Relaxed structures from a DFT study of interstitial H in amorphous In-Ga oxide (In:Ga = 1:2)

They can include metastable forms and reference structures, such as a clean host or a free molecule. Learned potentials proposed many of the starting structures, and made any amorphous part.

A periodic cell (Ga48HIn24O108, charge +1), relaxed in r2SCAN:
181
Lattice="13.1128 0 0 0 13.1128 0 0 0 13.1128" pbc="T T T"
Ga 6.162 8.578 0.112
O 7.746 11.758 0.089
Ga 2.012 6.928 0.275
O 2.013 11.033 0.342
In 7.027 5.07 0.384
In 11.655 10.653 0.356
O 10.749 4.176 0.491
O 11.357 7.218 0.493
O 8.067 3.221 0.611
In 12.837 3.947 0.566
O 3.379 5.777 0.635
Ga 1.082 12.649 0.618
O 3.03 2.732 0.933
In 11.3 0.973 1.012
In 9.342 7.612 0.977
O 5.887 0.718 1.144
O 7.704 8.903 1.057
O 4.679 8.805 1.154
In 3.978 10.97 1.341
O 1.042 7.803 1.516
O 10.147 9.75 1.475
Ga 4.196 1.446 1.59
O 12.97 2.086 1.601
Ga 9.397 3.815 1.776
Ga 12.514 7.019 1.896
In 8.382 10.875 1.854
In 3.86 4.359 2.124
O 8.326 5.349 2.117
O 3.426 12.967 2.057
O 12.88 5.255 2.18
O 5.558 5.828 2.262
O 12.637 10.269 2.33
O 10.842 12.509 2.314
O 10.139 2.269 2.372
O 5.841 11.251 2.52
O 0.654 12.828 2.458
Ga 4.746 7.601 2.601
O 8.238 12.829 2.739
Ga 6.445 13.041 2.75
O 4.734 2.621 2.953
O 10.059 7.595 2.96
O 2.865 10.426 3.043
In 1.352 9.082 3.109
Ga 11.079 9.231 3.085
Ga 0.186 1.506 3.362
O 3.136 7.365 3.413
Ga 12.27 11.816 3.397
O 12.518 8.011 3.526
O 2.365 4.114 3.583
Ga 0.627 4.654 3.633
Ga 6.876 5.353 3.552
In 9.836 0.755 3.745
O 5.904 8.437 3.801
In 2.314 12.363 3.77
O 8.065 10.168 3.863
O 7.112 3.587 4.034
Ga 6.207 10.232 4.032
O 12.77 3.166 4.128
O 1.809 1.308 4.335
O 12.02 0.466 4.385
O 6.007 0.574 4.434
Ga 9.605 6.602 4.43
O 10.846 10.537 4.391
Ga 5.724 2.435 4.584
O 10.002 4.795 4.592
O 7.789 6.569 4.596
Ga 2.604 2.832 4.941
O 0.358 11.414 4.882
O 0.48 5.825 4.958
O 5.396 5.818 5.016
Ga 9.176 10.935 5.041
Ga 11.31 3.561 5.169
Ga 3.062 7.424 5.254
O 1.549 8.565 5.287
O 10.035 2.225 5.382
Ga 6.258 7.445 5.416
O 8.961 12.768 5.367
O 4.3 3.183 5.589
In 12.655 7.523 5.612
O 5.994 11.139 5.619
O 2.83 11.73 5.627
In 8.434 3.48 5.661
O 10.486 7.536 5.778
O 4.554 8.283 6.006
H 9.504 13.024 6.157
Ga 6.695 0.145 6.281
O 6.789 2.09 6.303
Ga 4.35 4.965 6.275
O 2.768 5.918 6.29
In 12.727 12.822 6.284
Ga 4.398 11.513 6.446
O 1.72 3.421 6.477
In 1.436 10.248 6.503
O 12.147 4.24 6.631
Ga 0.949 5.116 6.633
O 9.156 10.262 6.777
O 7.242 7.891 6.939
Ga 10.552 8.978 6.992
O 12.375 9.072 7.029
O 7.708 4.666 7.138
O 4.955 13.099 7.191
O 10.801 12.835 7.379
O 12.943 1.358 7.526
O 0.04 6.504 7.488
O 3.532 10.342 7.65
O 7.751 12.602 7.7
Ga 4.682 8.797 7.761
O 0.755 11.706 7.811
In 8.489 6.355 7.947
Ga 7.751 9.403 7.945
Ga 1.23 2.448 7.996
O 4.978 4.778 7.956
In 6.359 3.248 8.156
O 9.48 8.171 8.337
Ga 11.767 4.315 8.398
O 6.029 9.869 8.427
Ga 9.47 11.775 8.362
Ga 11.459 0.983 8.627
O 1.554 9.057 8.597
Ga 4.077 0.689 8.683
O 10.048 5.057 8.705
O 4.368 7.302 8.684
Ga 0.162 7.839 8.735
O 2.6 1.657 8.788
O 8.144 2.345 8.762
O 0.471 3.977 8.865
O 10.93 10.527 8.895
O 11.032 2.686 9.065
Ga 2.557 10.652 9.289
O 5.549 1.593 9.351
Ga 9.379 3.447 9.387
O 8.502 10.379 9.388
In 7.423 0.524 9.525
Ga 5.416 5.84 9.496
In 12.736 11.251 9.492
O 7.204 6.637 9.649
Ga 10.207 9.065 9.85
O 3.713 12.294 9.838
O 9.454 13.068 9.802
O 11.864 8.207 9.917
O 12.086 0.036 10.116
O 1.031 6.762 10.129
O 6.093 4.108 10.183
In 2.943 7.663 10.189
O 3.677 9.632 10.348
In 5.428 10.618 10.344
O 1.296 10.969 10.643
In 0.865 4.692 10.806
O 6.736 12.124 10.822
O 11.745 5.352 11.039
O 4.321 6.271 10.951
Ga 5.565 2.656 11.196
O 9.211 3.605 11.2
Ga 10.633 12.89 11.245
O 2.829 3.941 11.297
Ga 7.785 7.275 11.274
O 9.198 8.549 11.334
In 8.304 10.599 11.545
O 6.559 9.308 11.566
Ga 3.492 12.936 11.612
O 7.05 1.451 11.69
O 4.164 1.562 11.747
In 12.449 7.296 11.729
O 10.348 11.16 11.816
Ga 10.256 4.939 11.989
O 0.55 2.99 12.076
Ga 4.05 4.992 12.17
O 2.344 8.257 12.173
Ga 1.439 9.863 12.171
Ga 8.616 2.236 12.314
Ga 2.362 2.405 12.318
O 12.803 9.342 12.337
O 1.995 0.51 12.447
O 10.05 1.074 12.453
O 8.886 6.122 12.455
O 6.478 6.871 12.586
O 4.707 11.857 12.555
Ga 6.385 12.89 12.646
O 0.675 5.825 12.71
O 5.404 3.921 12.809
O 12.445 12.563 13.062

A periodic cell (Ga48HIn24O108, charge +1), relaxed in HSE06:
181
Lattice="13.1128 0 0 0 13.1128 0 0 0 13.1128" pbc="T T T"
Ga 6.185 8.588 0.123
O 7.736 11.731 0.081
Ga 2.018 6.928 0.284
In 11.662 10.646 0.348
O 2.025 11.05 0.32
In 7.026 5.074 0.387
O 10.745 4.193 0.507
O 11.368 7.239 0.5
O 8.068 3.231 0.579
In 12.817 3.941 0.572
O 3.367 5.755 0.636
Ga 1.075 12.649 0.614
O 3.06 2.733 0.929
In 11.287 0.959 1.012
In 9.359 7.628 0.972
O 7.731 8.908 1.054
O 5.889 0.712 1.155
O 4.711 8.817 1.17
In 3.975 10.991 1.353
O 1.058 7.8 1.529
O 10.157 9.762 1.473
Ga 4.206 1.446 1.612
O 12.931 2.089 1.607
Ga 9.38 3.801 1.766
In 8.396 10.88 1.846
Ga 12.53 7.021 1.891
In 3.85 4.36 2.137
O 8.298 5.316 2.12
O 3.443 12.975 2.099
O 12.915 5.26 2.158
O 5.54 5.828 2.276
O 12.639 10.273 2.324
O 10.845 12.519 2.324
O 10.106 2.25 2.354
O 5.826 11.259 2.535
O 0.657 12.841 2.452
Ga 4.759 7.613 2.615
O 8.241 12.822 2.735
Ga 6.451 13.036 2.759
O 10.058 7.593 2.947
O 4.738 2.636 2.957
O 2.83 10.444 3.015
In 1.348 9.088 3.107
Ga 11.083 9.23 3.075
Ga 0.175 1.513 3.361
O 3.151 7.387 3.422
Ga 12.272 11.82 3.387
O 12.517 8.013 3.512
O 2.354 4.112 3.583
Ga 0.62 4.658 3.631
Ga 6.863 5.35 3.556
In 9.837 0.756 3.742
O 5.901 8.447 3.827
In 2.296 12.366 3.777
O 8.062 10.191 3.853
Ga 6.212 10.241 4.036
O 12.756 3.18 4.122
O 7.097 3.592 4.057
O 1.796 1.318 4.336
O 12.015 0.482 4.38
O 6.027 0.587 4.44
Ga 9.599 6.595 4.411
O 10.842 10.527 4.374
Ga 5.713 2.44 4.593
O 9.991 4.794 4.588
O 7.786 6.571 4.581
O 0.465 5.834 4.947
O 0.343 11.442 4.872
Ga 2.585 2.839 4.95
O 5.41 5.814 5.026
Ga 9.185 10.936 5.032
Ga 11.302 3.575 5.168
Ga 3.061 7.442 5.255
O 1.549 8.582 5.275
O 10.025 2.241 5.368
Ga 6.265 7.439 5.426
O 9.007 12.76 5.359
O 4.282 3.19 5.584
In 12.661 7.539 5.601
O 5.969 11.143 5.616
O 2.812 11.688 5.613
In 8.427 3.479 5.656
O 10.495 7.515 5.749
O 4.558 8.259 6.031
H 9.535 13.01 6.155
Ga 6.657 0.154 6.297
O 6.77 2.097 6.317
Ga 4.35 4.969 6.271
O 2.771 5.92 6.268
In 12.703 12.844 6.269
Ga 4.374 11.503 6.441
O 1.703 3.438 6.484
In 1.384 10.256 6.5
O 12.138 4.263 6.63
Ga 0.949 5.138 6.615
O 9.155 10.247 6.762
O 7.263 7.87 6.944
Ga 10.535 8.953 6.945
O 12.342 9.108 6.961
O 7.761 4.636 7.17
O 4.922 13.092 7.184
O 10.796 12.83 7.39
O 12.934 1.368 7.522
O 0.081 6.542 7.468
O 3.542 10.341 7.665
O 7.744 12.611 7.685
Ga 4.668 8.786 7.776
O 0.706 11.74 7.767
O 5.016 4.789 7.936
Ga 7.755 9.393 7.934
Ga 1.218 2.458 8
In 8.496 6.343 7.969
In 6.362 3.237 8.16
O 9.501 8.158 8.319
Ga 11.755 4.283 8.391
O 6.033 9.831 8.437
Ga 9.473 11.764 8.37
O 1.503 9.124 8.547
Ga 11.465 0.974 8.625
Ga 4.066 0.681 8.691
O 10.059 5.051 8.73
O 4.362 7.296 8.713
O 2.594 1.654 8.757
O 8.124 2.337 8.809
Ga 0.209 7.822 8.759
O 0.444 3.968 8.892
O 10.937 10.534 8.944
O 11.006 2.668 9.041
O 5.549 1.573 9.34
Ga 2.569 10.628 9.294
Ga 9.369 3.444 9.389
O 8.498 10.375 9.364
In 7.412 0.503 9.518
Ga 5.429 5.823 9.497
In 12.752 11.267 9.461
O 7.217 6.615 9.664
Ga 10.236 9.037 9.827
O 3.702 12.288 9.849
O 9.429 13.041 9.813
O 11.89 8.176 9.915
O 12.069 0.027 10.115
O 1.091 6.767 10.123
O 6.077 4.085 10.167
In 2.998 7.638 10.255
O 3.691 9.615 10.345
In 5.443 10.596 10.334
O 1.291 10.95 10.626
In 0.857 4.699 10.819
O 6.723 12.11 10.817
O 4.364 6.251 10.974
O 11.753 5.361 11.073
Ga 5.572 2.641 11.193
O 9.23 3.601 11.202
Ga 10.619 12.881 11.242
O 2.815 3.954 11.304
Ga 7.798 7.276 11.28
O 9.202 8.553 11.298
In 8.312 10.599 11.522
O 6.57 9.311 11.573
Ga 3.493 12.942 11.618
O 7.046 1.434 11.695
O 4.147 1.575 11.717
In 12.446 7.298 11.743
O 10.331 11.171 11.849
Ga 10.256 4.939 11.999
O 0.559 3.012 12.1
Ga 4.05 4.972 12.181
O 2.362 8.268 12.195
Ga 1.442 9.868 12.169
Ga 8.615 2.228 12.3
Ga 2.367 2.412 12.325
O 12.814 9.337 12.344
O 10.053 1.073 12.449
O 2.002 0.519 12.463
O 8.906 6.139 12.464
O 6.509 6.881 12.605
O 4.702 11.879 12.576
O 0.677 5.852 12.7
Ga 6.386 12.877 12.656
O 5.424 3.923 12.792
O 12.441 12.554 13.076

A periodic cell (Ga48HIn24O108, charge +1), relaxed in r2SCAN:
181
Lattice="13.1128 0 0 0 13.1128 0 0 0 13.1128" pbc="T T T"
O 7.679 11.671 0.047
Ga 6.149 8.546 0.094
Ga 2.004 6.933 0.273
In 7.043 5.046 0.36
In 11.652 10.653 0.386
O 1.983 11.015 0.371
O 10.733 4.112 0.49
O 11.349 7.172 0.482
O 8.054 3.178 0.626
In 12.831 3.945 0.579
O 3.368 5.773 0.626
Ga 1.087 12.65 0.649
O 3.007 2.732 0.932
In 9.343 7.572 0.98
O 5.837 0.685 1.098
In 11.291 0.971 1.053
O 4.674 8.789 1.143
O 7.693 8.839 1.052
In 3.958 10.958 1.331
O 1.031 7.789 1.526
O 10.143 9.713 1.485
Ga 4.174 1.439 1.568
O 12.932 2.106 1.653
Ga 9.378 3.764 1.789
In 8.345 10.811 1.81
Ga 12.495 7.019 1.904
O 3.373 12.968 2.025
In 3.849 4.351 2.114
O 8.337 5.325 2.112
O 12.854 5.249 2.197
O 5.554 5.812 2.244
O 10.837 12.487 2.326
O 12.62 10.278 2.368
O 10.108 2.257 2.507
O 5.81 11.219 2.507
O 0.626 12.838 2.494
O 8.201 12.823 2.511
Ga 4.747 7.585 2.587
Ga 6.418 13.013 2.699
O 4.727 2.614 2.929
O 10.081 7.543 2.961
In 1.334 9.099 3.094
Ga 11.047 9.234 3.119
O 2.854 10.432 3.051
Ga 0.136 1.496 3.409
O 3.139 7.355 3.401
Ga 6.865 5.343 3.526
O 12.511 8.021 3.532
Ga 12.248 11.813 3.45
O 2.354 4.11 3.585
Ga 0.622 4.649 3.639
In 9.711 0.614 3.701
O 5.925 8.394 3.784
O 8.076 10.14 3.826
In 2.313 12.378 3.774
O 7.117 3.571 3.998
Ga 6.22 10.195 4.01
O 12.749 3.171 4.181
O 11.957 0.468 4.431
O 6.001 0.557 4.374
O 1.773 1.314 4.367
Ga 9.613 6.579 4.443
O 10.8 10.569 4.407
Ga 5.725 2.401 4.556
O 7.804 6.506 4.612
O 9.984 4.734 4.689
Ga 2.601 2.83 4.949
O 0.364 11.441 4.924
O 0.398 5.786 4.984
O 5.408 5.799 5.01
Ga 9.1 11.025 5.037
Ga 3.078 7.44 5.238
Ga 11.377 3.644 5.274
O 1.564 8.581 5.277
O 8.685 12.8 5.26
Ga 6.27 7.428 5.416
O 10.068 2.241 5.587
O 4.31 3.168 5.57
In 12.686 7.552 5.617
O 6.033 11.081 5.602
O 2.877 11.771 5.622
In 8.367 3.558 5.666
O 10.509 7.523 5.757
O 4.572 8.273 5.996
Ga 6.94 0.108 6.16
H 10.191 1.544 6.266
O 6.848 2.086 6.252
Ga 4.344 4.955 6.26
O 2.766 5.923 6.253
In 12.751 12.845 6.333
Ga 4.465 11.551 6.428
O 1.739 3.45 6.488
In 1.493 10.279 6.493
Ga 0.96 5.139 6.66
O 9.155 10.285 6.749
O 12.173 4.246 6.758
O 7.266 7.906 6.918
Ga 10.543 9 6.932
O 12.366 9.097 7.019
O 7.678 4.696 7.18
O 5.064 13.11 7.167
O 10.859 12.981 7.417
O 0.073 6.544 7.496
O 13.017 1.385 7.58
O 3.559 10.362 7.622
Ga 4.688 8.807 7.748
O 7.79 12.57 7.731
O 0.809 11.71 7.85
O 4.954 4.753 7.947
Ga 7.762 9.447 7.909
Ga 1.297 2.488 8.025
In 8.491 6.381 7.973
In 6.352 3.229 8.152
O 9.511 8.184 8.299
Ga 9.51 11.862 8.306
O 6.041 9.864 8.425
Ga 11.793 4.359 8.536
Ga 4.129 0.669 8.627
O 1.573 9.072 8.572
Ga 11.57 1.02 8.726
O 8.165 2.332 8.715
O 10.032 5.052 8.721
O 4.364 7.304 8.666
Ga 0.158 7.888 8.732
O 2.687 1.693 8.767
O 0.519 4.003 8.911
O 10.939 10.594 8.854
O 11.064 2.708 9.145
Ga 2.557 10.681 9.262
O 5.569 1.588 9.358
Ga 9.373 3.433 9.392
O 8.541 10.373 9.374
In 7.433 0.513 9.515
Ga 5.405 5.832 9.478
In 12.745 11.244 9.509
O 7.189 6.636 9.647
Ga 10.19 9.117 9.803
O 3.703 12.3 9.807
O 9.464 13.074 9.838
O 11.87 8.282 9.916
O 1.01 6.798 10.146
O 12.124 0.028 10.194
O 6.089 4.101 10.173
In 2.939 7.676 10.176
O 3.668 9.636 10.317
In 5.424 10.597 10.34
O 1.304 10.954 10.653
In 0.901 4.718 10.841
O 6.718 12.112 10.795
O 4.301 6.262 10.928
O 11.73 5.339 11.007
Ga 5.557 2.64 11.181
O 9.19 3.583 11.207
O 2.84 3.935 11.305
Ga 7.771 7.292 11.263
O 9.21 8.535 11.303
Ga 10.632 12.877 11.276
O 6.564 9.258 11.541
In 8.306 10.582 11.503
Ga 3.472 12.931 11.582
O 7.045 1.43 11.681
O 4.154 1.553 11.746
In 12.422 7.308 11.712
O 10.35 11.146 11.839
Ga 10.251 4.912 11.991
O 0.551 2.997 12.091
Ga 4.064 4.995 12.167
O 2.36 8.263 12.179
Ga 1.431 9.857 12.179
Ga 8.605 2.204 12.319
Ga 2.359 2.396 12.315
O 1.982 0.499 12.446
O 8.882 6.103 12.448
O 12.8 9.33 12.374
O 10.044 1.056 12.496
O 4.672 11.826 12.521
O 6.464 6.838 12.57
Ga 6.358 12.856 12.615
O 0.655 5.833 12.716
O 5.406 3.908 12.8
O 12.443 12.566 13.105

A periodic cell (Ga48HIn24O108, charge +1), relaxed in HSE06:
181
Lattice="13.1128 0 0 0 13.1128 0 0 0 13.1128" pbc="T T T"
O 7.665 11.639 0.036
O 12.438 12.559 -0.001
Ga 6.17 8.553 0.106
Ga 2.01 6.935 0.285
O 1.992 11.033 0.348
In 7.044 5.048 0.361
In 11.657 10.646 0.378
O 10.725 4.128 0.511
O 11.36 7.195 0.493
O 8.055 3.186 0.597
In 12.809 3.945 0.586
O 3.357 5.753 0.629
Ga 1.078 12.65 0.641
O 3.038 2.734 0.928
In 11.284 0.961 1.048
In 9.361 7.586 0.978
O 5.838 0.679 1.105
O 7.715 8.838 1.052
O 4.702 8.798 1.156
In 3.951 10.978 1.342
O 1.046 7.787 1.543
O 10.151 9.723 1.482
Ga 4.184 1.44 1.588
O 12.891 2.115 1.662
Ga 9.359 3.748 1.783
In 8.352 10.806 1.799
Ga 12.509 7.025 1.905
In 3.84 4.352 2.128
O 8.308 5.293 2.115
O 3.394 12.976 2.067
O 12.881 5.256 2.181
O 5.535 5.812 2.26
O 10.839 12.498 2.325
O 12.617 10.284 2.361
O 10.073 2.236 2.494
O 5.79 11.222 2.52
O 8.195 12.8 2.502
O 0.627 12.854 2.483
Ga 4.758 7.595 2.599
Ga 6.417 13.002 2.702
O 4.731 2.627 2.933
O 10.076 7.546 2.953
O 2.816 10.45 3.022
In 1.325 9.108 3.095
Ga 11.047 9.24 3.112
Ga 0.122 1.504 3.409
O 3.153 7.374 3.41
Ga 12.249 11.82 3.436
Ga 6.853 5.34 3.53
O 12.506 8.031 3.523
O 2.342 4.105 3.583
Ga 0.615 4.655 3.639
In 9.698 0.599 3.681
O 5.922 8.402 3.808
O 8.073 10.161 3.815
In 2.294 12.382 3.78
O 7.104 3.576 4.019
Ga 6.224 10.201 4.012
O 12.736 3.187 4.179
O 11.943 0.481 4.423
O 6.024 0.569 4.373
O 1.758 1.324 4.368
Ga 9.608 6.571 4.426
O 10.79 10.575 4.388
Ga 5.718 2.402 4.564
O 7.802 6.507 4.598
O 9.975 4.731 4.682
O 0.356 11.471 4.905
Ga 2.583 2.836 4.956
O 0.4 5.809 4.969
O 5.425 5.794 5.021
Ga 9.1 11.029 5.032
Ga 3.078 7.458 5.24
O 8.69 12.804 5.247
Ga 11.369 3.656 5.277
O 1.566 8.604 5.269
Ga 6.278 7.422 5.425
O 10.061 2.266 5.603
O 4.295 3.172 5.564
In 12.693 7.573 5.611
O 6.024 11.085 5.599
O 2.875 11.731 5.604
In 8.359 3.563 5.662
O 10.517 7.499 5.733
O 4.577 8.251 6.02
Ga 6.939 0.113 6.161
O 2.777 5.926 6.234
H 10.175 1.565 6.269
O 6.843 2.091 6.263
Ga 4.349 4.956 6.255
In 12.716 12.86 6.312
Ga 4.456 11.546 6.425
O 1.724 3.469 6.492
In 1.462 10.298 6.491
Ga 0.971 5.167 6.636
O 12.17 4.289 6.747
O 9.151 10.267 6.735
O 7.283 7.885 6.925
Ga 10.523 8.972 6.891
O 12.329 9.128 6.96
O 7.734 4.667 7.214
O 5.049 13.103 7.163
O 10.855 12.96 7.434
O 0.128 6.586 7.473
O 12.998 1.401 7.562
O 3.568 10.363 7.634
O 7.796 12.574 7.725
Ga 4.674 8.795 7.764
O 0.752 11.752 7.791
O 4.996 4.761 7.927
Ga 7.765 9.435 7.9
Ga 1.283 2.494 8.021
In 8.499 6.369 7.997
In 6.359 3.215 8.155
O 9.525 8.17 8.285
Ga 9.509 11.846 8.328
O 6.045 9.829 8.432
Ga 11.783 4.32 8.517
O 1.52 9.148 8.53
Ga 4.122 0.659 8.628
Ga 11.576 1.008 8.718
O 2.679 1.682 8.722
O 10.048 5.046 8.75
O 4.359 7.298 8.695
O 8.148 2.323 8.761
Ga 0.206 7.872 8.758
O 0.489 3.985 8.941
O 10.946 10.593 8.915
O 11.037 2.687 9.113
O 5.568 1.57 9.348
Ga 2.58 10.655 9.275
Ga 9.365 3.432 9.396
O 8.539 10.365 9.353
In 7.421 0.492 9.509
Ga 5.42 5.813 9.48
In 12.768 11.262 9.468
O 7.202 6.617 9.663
Ga 10.22 9.084 9.785
O 3.691 12.295 9.815
O 11.889 8.232 9.912
O 9.438 13.043 9.859
O 1.069 6.802 10.14
O 12.111 0.02 10.187
O 6.078 4.077 10.157
In 2.992 7.647 10.242
O 3.69 9.613 10.318
In 5.446 10.569 10.332
O 1.304 10.94 10.633
O 6.705 12.096 10.791
In 0.887 4.721 10.854
O 4.344 6.239 10.951
O 11.738 5.347 11.056
Ga 5.565 2.624 11.176
O 9.207 3.58 11.211
O 2.822 3.946 11.312
Ga 7.779 7.299 11.271
O 9.216 8.54 11.275
Ga 10.627 12.87 11.275
O 6.581 9.252 11.546
In 8.319 10.584 11.481
Ga 3.475 12.938 11.586
O 7.043 1.412 11.684
O 4.139 1.565 11.718
In 12.422 7.306 11.729
O 10.332 11.161 11.877
Ga 10.247 4.915 12.006
O 0.557 3.018 12.12
Ga 4.062 4.973 12.179
O 2.372 8.273 12.201
Ga 1.432 9.863 12.175
Ga 8.604 2.197 12.305
Ga 2.363 2.402 12.325
O 12.808 9.328 12.375
O 1.99 0.509 12.46
O 10.052 1.061 12.49
O 8.896 6.119 12.461
O 4.666 11.844 12.539
O 6.49 6.846 12.588
Ga 6.358 12.839 12.622
O 0.66 5.859 12.708
O 5.427 3.91 12.783

A periodic cell (Ga48HIn24O108, charge -1), relaxed in r2SCAN:
181
Lattice="13.1128 0 0 0 13.1128 0 0 0 13.1128" pbc="T T T"
Ga 6.154 8.562 0.013
O 7.746 11.74 0.031
Ga 1.971 6.971 0.297
O 1.999 11.047 0.34
In 7.052 5.078 0.37
In 11.619 10.678 0.417
In 12.889 3.981 0.598
O 10.805 4.181 0.573
O 3.358 5.821 0.602
O 11.294 7.202 0.586
Ga 1.087 12.672 0.62
O 8.171 3.308 0.709
O 2.983 2.761 0.921
In 11.286 0.995 1.014
O 7.684 8.896 0.993
O 5.856 0.735 1.097
In 9.268 7.548 1.085
O 4.687 8.782 1.102
In 3.958 10.954 1.297
Ga 4.177 1.476 1.546
O 13.015 2.063 1.539
O 10.127 9.752 1.514
O 1.016 7.848 1.573
In 8.339 10.848 1.819
Ga 9.527 3.919 1.991
Ga 12.488 7.066 1.961
O 3.393 12.991 1.989
In 3.822 4.396 2.086
O 8.286 5.51 2.076
O 12.99 5.32 2.187
O 5.528 5.804 2.225
O 10.836 12.515 2.271
O 10.115 2.187 2.35
O 12.604 10.261 2.442
O 5.797 11.239 2.482
O 0.654 12.807 2.483
O 8.19 12.845 2.54
Ga 4.743 7.592 2.555
Ga 6.407 13.038 2.702
O 4.7 2.658 2.913
O 2.846 10.433 3.016
O 9.897 7.718 3.098
In 1.288 9.111 3.185
Ga 10.983 9.295 3.2
Ga 0.205 1.512 3.31
O 3.158 7.308 3.389
Ga 12.206 11.852 3.431
Ga 6.787 5.302 3.544
O 2.385 4.184 3.608
O 12.383 7.988 3.635
In 9.706 0.693 3.728
Ga 0.651 4.728 3.683
O 10.191 4.654 3.738
O 5.923 8.403 3.75
In 2.359 12.386 3.733
O 8.032 10.176 3.842
O 12.823 3.186 4.035
O 7.111 3.55 4.038
Ga 6.182 10.211 3.995
O 12.007 0.524 4.348
O 1.829 1.329 4.291
Ga 9.538 6.354 4.25
O 10.713 10.787 4.328
O 5.905 0.575 4.353
Ga 5.679 2.415 4.548
O 7.753 6.43 4.602
Ga 2.605 2.852 4.91
Ga 11.255 3.574 4.923
O 5.352 5.81 4.988
O 0.487 5.922 5.006
Ga 9.022 11.106 5.047
O 0.243 11.409 5.01
Ga 3.082 7.443 5.227
O 1.63 8.605 5.239
O 9.994 2.278 5.271
O 8.555 12.861 5.25
Ga 6.277 7.43 5.383
O 4.29 3.194 5.577
H 10.574 8.78 5.578
O 5.944 11.125 5.568
O 2.779 11.782 5.613
In 12.192 7.269 5.716
In 8.331 3.276 5.773
O 10.269 6.412 5.935
O 4.6 8.26 5.98
Ga 6.842 0.091 6.177
In 12.684 12.921 6.244
O 6.712 2.046 6.313
Ga 4.352 4.97 6.282
O 2.776 5.957 6.33
O 1.71 3.445 6.436
O 12.079 4.128 6.443
Ga 4.372 11.561 6.41
In 1.415 10.204 6.487
Ga 1.009 5.16 6.634
O 7.326 7.93 6.836
O 9.08 10.487 6.809
O 7.723 4.666 7.089
O 12.547 8.861 7.099
Ga 10.713 9.364 7.06
O 4.993 13.105 7.16
O 10.908 12.881 7.429
O 13.086 1.269 7.615
O 12.945 6.276 7.62
In 8.758 6.386 7.585
O 3.558 10.339 7.596
Ga 4.727 8.844 7.719
O 7.708 12.659 7.772
Ga 7.817 9.406 7.913
Ga 1.297 2.48 7.99
O 4.994 4.815 7.958
O 1.002 11.542 8.028
In 6.383 3.311 8.21
Ga 11.81 4.433 8.207
O 9.583 8.261 8.19
Ga 9.415 11.904 8.231
O 6.096 9.881 8.407
Ga 4.142 0.709 8.643
O 1.666 8.875 8.623
Ga 11.523 1.029 8.67
O 2.731 1.78 8.743
O 8.203 2.425 8.747
O 10.11 5.104 8.692
O 4.441 7.365 8.675
Ga 0.14 7.805 8.717
O 10.99 10.515 8.666
O 0.489 3.975 8.809
O 11.109 2.752 8.995
Ga 2.447 10.672 9.202
O 5.579 1.646 9.371
Ga 9.472 3.502 9.398
O 8.604 10.385 9.391
Ga 5.494 5.937 9.466
O 7.313 6.623 9.524
In 12.695 11.268 9.537
In 7.456 0.61 9.554
Ga 10.181 9.088 9.787
O 3.704 12.357 9.817
O 9.481 13.105 9.77
O 11.888 8.32 9.956
O 1.002 6.751 10.138
In 2.928 7.718 10.133
O 12.092 0.049 10.169
O 6.108 4.162 10.214
O 3.627 9.714 10.299
In 5.382 10.692 10.275
O 1.235 10.905 10.671
In 0.816 4.723 10.78
O 6.72 12.181 10.788
O 4.323 6.318 10.9
O 11.728 5.399 11.094
Ga 5.569 2.697 11.212
O 9.282 3.574 11.225
Ga 7.885 7.147 11.181
Ga 10.594 12.884 11.245
O 2.806 3.991 11.293
O 9.182 8.516 11.265
O 6.476 9.409 11.535
In 8.279 10.563 11.504
Ga 3.489 12.977 11.586
O 7.07 1.51 11.725
O 4.156 1.609 11.756
In 12.388 7.326 11.772
O 10.373 11.123 11.757
O 0.532 3.028 12.056
Ga 10.287 4.905 12.068
Ga 4.048 5.052 12.128
O 2.335 8.27 12.17
Ga 1.405 9.856 12.194
Ga 2.345 2.444 12.292
O 1.979 0.537 12.423
Ga 8.63 2.276 12.411
O 8.912 6.092 12.45
O 10.027 1.056 12.46
O 6.519 6.864 12.483
O 12.783 9.318 12.468
O 4.686 11.889 12.535
Ga 6.386 12.889 12.615
O 0.649 5.864 12.729
O 5.385 3.963 12.814
O 12.45 12.554 13.08
